Relaxed structures from a DFT study of interstitial Rh in Si3N4 (P63/m)

They can include metastable forms and reference structures, such as a clean host or a free molecule. Learned potentials proposed many of the starting structures, and made any amorphous part.

A periodic cell (N96RhSi72, net moment 1 μB), relaxed in HSE06:
169
Lattice="0 -13.173 0 11.4082 -6.5865 0 -3.8027 6.5865 11.6245" pbc="T T T"
N 8.617 -15.337 0.729
Si 5.397 -14.693 0.722
Si 10.022 -14.321 0.727
N 5.206 -12.967 0.722
N 1.372 -11.17 0.741
N 8.981 -11.199 0.724
Si -0.221 -10.467 0.743
Si 7.395 -10.495 0.724
N 0.004 -8.759 0.743
N 4.827 -8.766 0.726
N 7.615 -8.78 0.722
Si 1.598 -8.101 0.731
Si 9.205 -8.098 0.735
Si 6.23 -7.741 0.725
N 1.419 -6.378 0.729
N 8.998 -6.376 0.74
N 5.177 -4.617 0.727
Si 3.592 -3.913 0.728
N 1.042 -2.217 0.738
N 3.806 -2.195 0.727
Si 2.419 -1.167 0.741
N 10.385 -17.577 2.189
Si 7.814 -15.843 2.178
N 6.229 -15.141 2.177
N 2.384 -13.376 2.182
N 9.993 -13.375 2.18
Si 5.183 -12.018 2.176
Si 9.814 -11.652 2.179
Si 2.208 -11.646 2.186
N 3.802 -10.978 2.18
N 6.586 -10.996 2.175
Si 4.017 -9.261 2.18
N 2.435 -8.553 2.183
N 10.043 -8.553 2.182
N 6.195 -6.792 2.179
Si 1.383 -5.433 2.181
Si 8.982 -5.425 2.189
Si 6.013 -5.065 2.179
N -0.002 -4.397 2.186
N 2.785 -4.412 2.182
N 7.603 -4.386 2.183
Si 0.215 -2.685 2.186
N 8.625 -15.347 3.629
Si 5.393 -14.693 3.628
Si 10.028 -14.327 3.629
N 5.212 -12.968 3.629
N 1.375 -11.201 3.64
N 8.978 -11.201 3.631
Si -0.211 -10.497 3.64
Si 7.394 -10.496 3.628
N 0.001 -8.781 3.635
N 4.826 -8.764 3.633
N 7.608 -8.781 3.628
Si 1.594 -8.107 3.634
Si 9.201 -8.106 3.635
Si 6.227 -7.741 3.631
N 1.41 -6.382 3.634
N 9.015 -6.381 3.637
N 5.176 -4.616 3.632
Si 3.59 -3.911 3.633
N 1.02 -2.179 3.638
N 3.801 -2.194 3.632
Si 2.42 -1.154 3.636
Si 5.186 -12.019 5.081
Si 2.213 -11.653 5.089
N 3.805 -10.98 5.086
N 6.585 -10.994 5.08
Si 4.015 -9.262 5.084
N 2.43 -8.558 5.086
N -1.409 -6.793 5.081
N 6.196 -6.792 5.084
Si 1.379 -5.433 5.086
Si 8.986 -5.433 5.089
Si -1.595 -5.068 5.083
Si 6.012 -5.067 5.084
N -0.003 -4.393 5.09
N 2.78 -4.409 5.085
N 7.605 -4.393 5.083
Si 0.212 -2.678 5.089
Si 7.817 -2.677 5.078
N -1.373 -1.973 5.087
N 6.231 -1.973 5.078
N 2.394 -0.206 5.089
N -1.019 2.173 5.089
N 8.629 -15.356 6.529
N 5.222 -12.971 6.536
N 1.377 -11.206 6.541
N 8.971 -11.207 6.536
Si -0.208 -10.504 6.54
Si 7.391 -10.489 6.532
N 0.003 -8.788 6.535
N 4.821 -8.761 6.536
N 7.607 -8.777 6.531
Si 1.593 -8.108 6.538
Si 9.2 -8.108 6.539
Si -1.376 -7.748 6.529
Si 6.223 -7.741 6.536
N 1.41 -6.382 6.539
N 9.021 -6.386 6.538
N 5.171 -4.621 6.535
Si 3.589 -3.912 6.538
N 1.02 -2.177 6.543
N 3.803 -2.196 6.538
Si 5.398 -1.527 6.532
Si 2.423 -1.156 6.541
Si 5.187 -12.006 7.976
N 3.8 -10.979 7.991
N 6.564 -10.957 7.98
Si 4.014 -9.26 7.99
N 2.429 -8.556 7.991
N -1.392 -6.798 7.978
N 6.187 -6.795 7.989
Si 1.376 -5.433 7.992
Si -1.6 -5.076 7.983
Si 6.008 -5.072 7.987
N -0.009 -4.394 7.996
N 2.779 -4.407 7.992
N 7.602 -4.414 7.975
Si 0.211 -2.678 7.994
Si 7.827 -2.706 7.975
N -1.375 -1.975 7.994
N 6.234 -2.004 7.976
N 2.399 -0.207 7.995
Si -2.417 1.147 7.991
Si 2.209 1.519 7.995
N -1.012 2.163 7.989
Si 7.362 -10.477 9.448
N 0.004 -8.778 9.445
N 4.817 -8.757 9.441
N 7.608 -8.769 9.438
Si 1.594 -8.107 9.445
Si -1.396 -7.756 9.427
Si 6.22 -7.739 9.443
N 1.408 -6.38 9.446
N -2.456 -4.63 9.443
N 5.178 -4.615 9.444
Si 3.593 -3.907 9.443
N 1.023 -2.183 9.447
N 3.817 -2.189 9.444
Si -2.209 -1.517 9.446
Si 5.418 -1.526 9.428
Si 2.425 -1.158 9.447
N -2.386 0.205 9.446
N 5.252 0.219 9.441
N 1.372 1.97 9.446
Si -0.216 2.679 9.445
N -2.712 4.273 9.42
Rh 7.603 -13.175 10.169
Si 5.2 -12.005 10.916
N 3.8 -10.983 10.898
N 6.515 -10.86 10.923
Si 4.019 -9.266 10.898
N 2.432 -8.558 10.896
N -1.449 -6.806 10.901
N 6.19 -6.792 10.896
Si 1.378 -5.429 10.895
Si -1.615 -5.062 10.914
Si 6.012 -5.07 10.897
N -0.014 -4.398 10.898
N 2.78 -4.405 10.895
N 7.604 -4.405 10.904
Si 0.21 -2.68 10.9
N -1.375 -1.972 10.899
N 6.259 -1.958 10.899
N 2.396 -0.207 10.896
Si -2.417 1.152 10.899
Si 2.209 1.52 10.897
N -1.013 2.17 10.901
Si -3.56 3.89 10.895

A periodic cell (N96RhSi72, net moment 1 μB), relaxed in HSE06:
169
Lattice="0 -13.173 0 11.4082 -6.5865 0 -3.8027 6.5865 11.6245" pbc="T T T"
N 8.627 -15.351 0.719
Si 5.395 -14.689 0.722
Si 10.027 -14.324 0.72
N 5.21 -12.964 0.722
N 8.98 -11.202 0.722
N 1.421 -11.131 0.745
Si -0.2 -10.504 0.739
Si 7.394 -10.5 0.723
N -0.007 -8.785 0.72
N 4.818 -8.753 0.725
N 7.594 -8.786 0.732
Si 1.588 -8.108 0.725
Si 9.186 -8.112 0.734
Si 6.224 -7.736 0.727
N 1.402 -6.38 0.723
N 8.941 -6.386 0.74
N 5.18 -4.611 0.724
Si 3.593 -3.91 0.723
N 1.019 -2.168 0.734
N 3.803 -2.192 0.726
Si 2.435 -1.136 0.739
N 10.385 -17.588 2.182
Si 7.816 -15.843 2.173
N 6.232 -15.137 2.174
N 2.419 -13.363 2.191
N 9.999 -13.376 2.173
Si 5.188 -12.017 2.178
Si 2.228 -11.636 2.193
Si 9.815 -11.65 2.174
N 3.816 -10.968 2.187
N 6.591 -11.001 2.177
Si 4.015 -9.252 2.179
N 10.021 -8.571 2.187
N 2.429 -8.548 2.179
N 6.19 -6.788 2.181
Si 1.38 -5.431 2.176
Si 8.974 -5.43 2.187
Si 6.011 -5.063 2.179
N 0 -4.389 2.178
N 2.782 -4.407 2.175
N 7.6 -4.383 2.183
Si 0.203 -2.674 2.192
N 8.625 -15.345 3.623
Si 5.394 -14.692 3.627
Si 10.029 -14.325 3.625
N 5.214 -12.967 3.63
N 1.376 -11.198 3.638
N 8.98 -11.201 3.628
Si -0.212 -10.498 3.634
Si 7.394 -10.497 3.629
N 0 -8.782 3.628
N 4.82 -8.756 3.633
N 7.601 -8.781 3.635
Si 1.592 -8.104 3.631
Si 9.191 -8.108 3.637
Si 6.222 -7.737 3.633
N 1.407 -6.379 3.63
N 9.011 -6.382 3.636
N 5.174 -4.614 3.631
Si 3.589 -3.91 3.63
N 1.017 -2.166 3.636
N 3.802 -2.194 3.63
Si 2.425 -1.149 3.637
Si 5.183 -12.018 5.081
Si 2.212 -11.65 5.09
N 3.803 -10.976 5.085
N 6.587 -10.998 5.082
Si 4.013 -9.26 5.083
N 2.428 -8.555 5.084
N -1.408 -6.789 5.077
N 6.196 -6.79 5.086
Si 1.379 -5.43 5.082
Si 8.984 -5.432 5.087
Si -1.591 -5.064 5.079
Si 6.012 -5.065 5.083
N 0 -4.387 5.082
N 2.781 -4.408 5.082
N 7.604 -4.39 5.079
Si 0.211 -2.671 5.088
Si 7.816 -2.675 5.072
N -1.377 -1.971 5.087
N 6.231 -1.971 5.077
N 2.395 -0.202 5.089
N -1.02 2.174 5.085
N 8.625 -15.35 6.521
N 5.211 -12.969 6.532
N 1.375 -11.198 6.539
N 8.982 -11.2 6.531
Si -0.212 -10.499 6.538
Si 7.394 -10.501 6.534
N -0.002 -8.781 6.536
N 4.822 -8.763 6.536
N 7.604 -8.784 6.54
Si 1.591 -8.106 6.536
Si 9.195 -8.108 6.539
Si -1.383 -7.74 6.528
Si 6.224 -7.742 6.537
N 1.407 -6.381 6.534
N 9.013 -6.383 6.537
N 5.174 -4.616 6.534
Si 3.59 -3.91 6.534
N 1.019 -2.172 6.54
N 3.803 -2.194 6.534
Si 5.396 -1.521 6.53
Si 2.422 -1.152 6.54
Si 5.177 -12.02 7.985
N 3.802 -10.975 7.987
N 6.589 -11.008 7.989
Si 4.015 -9.26 7.988
N 2.431 -8.552 7.988
N -1.413 -6.787 7.98
N 6.192 -6.795 7.989
Si 1.383 -5.432 7.986
Si -1.583 -5.06 7.981
Si 6.009 -5.07 7.986
N 0.006 -4.388 7.984
N 2.785 -4.415 7.986
N 7.601 -4.401 7.976
Si 0.21 -2.671 7.991
Si 7.821 -2.689 7.969
N -1.376 -1.968 7.991
N 6.235 -1.972 7.982
N 2.389 -0.201 7.99
Si -2.423 1.151 7.99
Si 2.209 1.524 7.992
N -1.016 2.167 7.988
Si 7.405 -10.503 9.432
N 0.006 -8.781 9.438
N 4.825 -8.767 9.443
N 7.601 -8.786 9.448
Si 1.595 -8.104 9.441
Si -1.378 -7.746 9.423
Si 6.224 -7.74 9.443
N 1.409 -6.379 9.441
N -2.403 -4.581 9.43
N 5.176 -4.615 9.439
Si 3.589 -3.916 9.44
N 1.013 -2.168 9.443
N 3.788 -2.2 9.43
Si -2.213 -1.52 9.445
Si 5.376 -1.529 9.423
Si 2.416 -1.151 9.442
N -2.399 0.206 9.444
N 5.176 0.196 9.432
N 1.375 1.975 9.444
Si -0.213 2.676 9.442
N -2.74 4.35 9.402
Si 5.171 -12.041 10.896
N 6.623 -11.058 10.896
N 3.808 -10.976 10.893
Si 4.012 -9.26 10.894
N 2.429 -8.553 10.894
N -1.37 -6.78 10.884
N 6.197 -6.786 10.893
Si 1.38 -5.428 10.893
Si 6.019 -5.056 10.893
Si -1.589 -5.041 10.896
N 0.008 -4.381 10.894
N 2.786 -4.414 10.894
N 7.608 -4.376 10.892
Si 0.211 -2.666 10.898
Si 7.822 -2.648 10.867
N -1.375 -1.964 10.897
N 6.177 -2.016 10.886
N 2.39 -0.203 10.896
Si -2.427 1.161 10.895
Si 2.212 1.523 10.896
N -1.017 2.175 10.897
Rh -3.7 6.399 11.347

A periodic cell (N96RhSi72, charge -1), relaxed in HSE06:
169
Lattice="0 -13.173 0 11.4082 -6.5865 0 -3.8027 6.5865 11.6245" pbc="T T T"
N 8.627 -15.353 0.74
Si 5.397 -14.689 0.732
Si 10.024 -14.326 0.73
N 5.206 -12.965 0.747
N 1.373 -11.199 0.731
N 8.98 -11.199 0.735
Si -0.212 -10.499 0.727
Si 7.39 -10.502 0.728
N -0.002 -8.781 0.726
N 4.822 -8.755 0.724
N 7.606 -8.784 0.728
Si 1.59 -8.106 0.719
Si 9.199 -8.107 0.727
Si 6.227 -7.741 0.722
N 1.409 -6.382 0.718
N 9.015 -6.383 0.729
N 5.174 -4.616 0.723
Si 3.591 -3.908 0.72
N 1.021 -2.177 0.73
N 3.803 -2.191 0.727
Si 2.419 -1.151 0.727
N 10.387 -17.583 2.181
Si 7.816 -15.849 2.187
N 6.232 -15.143 2.186
N 2.394 -13.375 2.181
N 9.995 -13.376 2.182
Si 5.181 -12.017 2.192
Si 9.816 -11.65 2.185
Si 2.211 -11.65 2.18
N 3.802 -10.975 2.184
N 6.585 -10.997 2.185
Si 4.013 -9.259 2.171
N 2.427 -8.556 2.171
N 10.034 -8.557 2.18
N 6.199 -6.79 2.174
Si 1.38 -5.43 2.166
Si 8.984 -5.432 2.179
Si 6.012 -5.066 2.173
N -0.001 -4.39 2.173
N 2.782 -4.408 2.172
N 7.604 -4.392 2.18
Si 0.212 -2.675 2.179
N 8.627 -15.353 3.635
Si 5.396 -14.693 3.638
Si 10.024 -14.325 3.635
N 5.211 -12.969 3.64
N 1.371 -11.202 3.631
N 8.979 -11.198 3.633
Si -0.212 -10.496 3.633
Si 7.395 -10.498 3.636
N -0.001 -8.779 3.63
N 4.824 -8.763 3.619
N 7.604 -8.781 3.632
Si 1.593 -8.103 3.625
Si 9.197 -8.106 3.633
Si 6.223 -7.739 3.628
N 1.404 -6.379 3.611
N 9.015 -6.382 3.629
N 5.177 -4.614 3.622
Si 3.588 -3.915 3.629
N 1.02 -2.17 3.628
N 3.803 -2.197 3.631
Si 2.424 -1.153 3.632
Si 5.187 -12.019 5.093
Si 2.208 -11.654 5.084
N 3.799 -10.989 5.07
N 6.599 -11.01 5.088
Si 4.019 -9.278 5.071
N 2.435 -8.562 5.071
N -1.437 -6.792 5.082
N 6.199 -6.785 5.077
Si 1.35 -5.425 5.064
Si 8.99 -5.436 5.085
Si -1.596 -5.063 5.089
Si 6.024 -5.056 5.073
N -0.014 -4.372 5.055
N 2.772 -4.416 5.076
N 7.617 -4.39 5.071
Si 0.212 -2.665 5.083
Si 7.82 -2.674 5.091
N -1.37 -1.957 5.083
N 6.239 -1.958 5.088
N 2.386 -0.205 5.084
N -1.013 2.167 5.084
N 8.627 -15.36 6.543
N 5.206 -12.959 6.547
N 1.377 -11.202 6.538
N 8.997 -11.193 6.546
Si -0.212 -10.501 6.54
Si 7.404 -10.498 6.544
N -0.002 -8.792 6.527
N 4.88 -8.845 6.495
N 7.614 -8.78 6.534
Si 1.589 -8.085 6.514
Si 9.206 -8.11 6.543
Si -1.377 -7.742 6.54
Si 6.217 -7.748 6.523
N 1.244 -6.395 6.466
N 9.014 -6.383 6.538
N 5.215 -4.543 6.504
Si 3.599 -3.913 6.522
N 1.024 -2.176 6.536
N 3.804 -2.187 6.525
Si 5.395 -1.514 6.543
Si 2.423 -1.151 6.54
Si 5.174 -11.991 7.995
N 6.603 -11.007 7.994
N 3.808 -10.932 7.992
Si 4.036 -9.172 7.991
N 2.395 -8.549 7.991
N -1.433 -6.8 7.993
N 6.195 -6.811 7.991
Rh 3.686 -6.591 7.991
Si 1.486 -5.543 7.991
Si -1.547 -5.068 7.993
Si 5.952 -5.078 7.991
N 0.057 -4.431 7.991
N 2.801 -4.357 7.991
N 7.578 -4.404 7.991
Si 0.232 -2.72 7.989
Si 7.81 -2.689 7.994
N -1.358 -1.987 7.989
N 6.236 -1.955 7.994
N 2.403 -0.193 7.99
Si -2.441 1.158 7.988
Si 2.232 1.541 7.99
N -1.027 2.171 7.989
Si 7.404 -10.498 9.443
N 7.614 -8.78 9.449
Si -1.377 -7.741 9.446
N -2.411 -4.607 9.441
N 1.024 -2.176 9.442
Si -2.203 -1.524 9.435
Si 5.395 -1.514 9.445
Si 2.424 -1.152 9.44
N -2.394 0.203 9.438
N 5.206 0.214 9.443
N 1.377 1.971 9.441
Si -0.211 2.673 9.439
N -2.781 4.4 9.444
N -0.002 -8.791 9.454
N 4.88 -8.846 9.488
Si 1.59 -8.085 9.467
Si 6.216 -7.748 9.459
N 1.244 -6.395 9.516
N 5.215 -4.543 9.478
Si 3.6 -3.913 9.46
N 3.805 -2.187 9.458
Si 5.187 -12.02 10.898
N 3.8 -10.99 10.916
N 6.599 -11.011 10.9
Si 4.019 -9.279 10.912
N 2.436 -8.562 10.911
N -1.437 -6.791 10.904
N 6.198 -6.785 10.906
Si 1.35 -5.425 10.918
Si -1.596 -5.063 10.899
Si 6.025 -5.055 10.909
N -0.014 -4.372 10.928
N 2.772 -4.416 10.906
N 7.617 -4.389 10.909
Si 0.211 -2.665 10.894
Si 7.821 -2.673 10.897
N -1.371 -1.958 10.894
N 6.239 -1.957 10.901
N 2.387 -0.206 10.896
Si -2.418 1.152 10.89
Si 2.208 1.518 10.895
N -1.013 2.168 10.895

A periodic cell (N96RhSi72, charge -2, net moment 1 μB), relaxed in HSE06:
169
Lattice="0 -13.173 0 11.4082 -6.5865 0 -3.8027 6.5865 11.6245" pbc="T T T"
N 8.623 -15.367 0.703
Si 5.406 -14.692 0.727
N 5.226 -12.965 0.728
N 1.378 -11.2 0.724
N 8.989 -11.187 0.714
Si -0.213 -10.501 0.726
Si 7.403 -10.498 0.729
N -0.008 -8.784 0.718
N 4.816 -8.762 0.728
N 7.605 -8.78 0.731
Si 1.584 -8.112 0.73
Si 9.2 -8.108 0.725
Si 6.22 -7.745 0.73
N 1.424 -6.384 0.72
N 9.01 -6.388 0.713
N 5.166 -4.619 0.719
Si 3.59 -3.896 0.723
N 1.023 -2.165 0.731
N 3.81 -2.182 0.721
Si 2.426 -1.144 0.719
Si 10.015 -14.326 0.754
N 7.578 -4.437 2.125
N 10.397 -17.62 2.162
Si 7.827 -15.905 2.153
N 6.247 -15.153 2.173
N 2.406 -13.367 2.173
N 9.972 -13.362 2.181
Si 5.186 -12.014 2.181
Si 2.204 -11.641 2.186
Si 9.835 -11.639 2.173
N 3.804 -10.975 2.18
N 6.593 -10.998 2.181
Si 3.999 -9.257 2.183
N 2.411 -8.575 2.178
N 10.042 -8.538 2.176
N 6.165 -6.803 2.181
Si 1.406 -5.429 2.174
Si 8.981 -5.442 2.172
Si 5.989 -5.079 2.177
N 0.025 -4.385 2.163
N 2.787 -4.381 2.168
Si 0.219 -2.668 2.188
N 8.728 -15.58 3.543
Si 5.411 -14.705 3.629
N 5.202 -12.972 3.627
N 1.361 -11.186 3.629
N 9.046 -11.071 3.591
Si -0.245 -10.458 3.627
Si 7.427 -10.494 3.623
N -0.044 -8.757 3.615
N 4.807 -8.761 3.636
N 7.593 -8.771 3.635
Si 1.546 -8.103 3.629
Si 9.193 -8.102 3.633
Si 6.209 -7.739 3.64
N 1.507 -6.374 3.593
N 8.993 -6.379 3.627
N 5.163 -4.616 3.632
N 3.809 -2.194 3.635
N 1.021 -2.136 3.629
Si 2.436 -1.141 3.631
Si 9.917 -14.241 3.74
Si 3.565 -3.918 3.652
Si 7.914 -15.799 5.084
Rh 8.056 -13.344 5.084
Si 5.186 -12.023 5.084
Si 2.194 -11.633 5.085
N 3.804 -10.975 5.084
N 6.623 -11.025 5.085
Si 3.982 -9.252 5.083
N 2.397 -8.566 5.085
N 6.178 -6.784 5.086
N -0.722 -6.659 5.083
Si 1.251 -5.485 5.086
Si 8.972 -5.42 5.084
Si -1.603 -5.118 5.085
Si 6.022 -5.046 5.085
N 2.733 -4.414 5.086
N 7.6 -4.381 5.084
N -0.015 -4.314 5.087
Si 0.213 -2.639 5.087
N 6.247 -1.979 5.084
N -1.367 -1.915 5.086
N 2.403 -0.189 5.085
N -1.009 2.147 5.083
Si -1.491 -7.654 6.427
N 5.201 -12.972 6.541
N 1.36 -11.186 6.541
Si -0.246 -10.458 6.54
Si 7.427 -10.494 6.548
N 4.808 -8.762 6.53
N 7.593 -8.771 6.536
Si 1.545 -8.103 6.54
Si 9.193 -8.102 6.538
Si 6.21 -7.739 6.533
N 8.993 -6.38 6.541
N 5.163 -4.617 6.538
Si 3.566 -3.918 6.519
N 3.809 -2.194 6.536
N 1.021 -2.136 6.547
Si 5.411 -1.532 6.539
Si 2.436 -1.142 6.538
N 8.728 -15.578 6.624
N 9.047 -11.07 6.579
N -0.044 -8.757 6.551
N 1.506 -6.373 6.579
Si 5.185 -12.015 7.987
N 3.803 -10.976 7.986
N 6.593 -11.001 7.99
Si 3.999 -9.258 7.982
N 2.41 -8.574 7.992
N -1.435 -6.773 7.985
N 6.167 -6.805 7.993
Si 1.407 -5.428 7.998
Si -1.572 -5.051 7.997
Si 5.99 -5.081 7.992
N 0.026 -4.384 8.014
N 2.788 -4.38 8.004
N 7.579 -4.437 8.041
Si 0.218 -2.667 7.989
Si 7.828 -2.732 8.015
N -1.366 -1.951 7.996
N 6.248 -1.98 7.994
N 2.404 -0.193 7.996
Si -2.427 1.144 7.996
Si 2.202 1.533 7.984
N -1.012 2.141 8.004
Si 7.403 -10.501 9.443
N -0.008 -8.78 9.447
N 4.816 -8.767 9.434
N 7.603 -8.783 9.441
Si 1.583 -8.11 9.44
Si -1.393 -7.736 9.413
Si 6.218 -7.746 9.448
N 5.167 -4.621 9.449
Si 3.594 -3.898 9.448
N 1.022 -2.164 9.45
Si -2.21 -1.523 9.447
Si 5.409 -1.519 9.44
Si 2.427 -1.146 9.445
N 5.22 0.206 9.439
N 1.373 1.973 9.447
Si -0.218 2.676 9.44
N 1.428 -6.38 9.455
N -2.416 -4.597 9.456
N 3.811 -2.183 9.452
N -2.396 0.197 9.454
N -2.784 4.396 9.463
Si 5.184 -12.02 10.892
N 3.802 -10.982 10.88
N 6.59 -11.004 10.892
Si 4.012 -9.265 10.884
N 2.426 -8.562 10.893
N -1.411 -6.791 10.887
N 6.187 -6.798 10.902
Si 1.388 -5.43 10.9
Si -1.588 -5.067 10.899
Si 6.014 -5.072 10.896
N 0.006 -4.392 10.905
N 2.784 -4.399 10.902
N 7.606 -4.394 10.907
Si 0.21 -2.675 10.898
Si 7.822 -2.678 10.909
N -1.376 -1.976 10.9
N 6.235 -1.972 10.898
N 2.392 -0.204 10.903
Si -2.421 1.153 10.899
Si 2.209 1.522 10.896
N -1.022 2.181 10.898
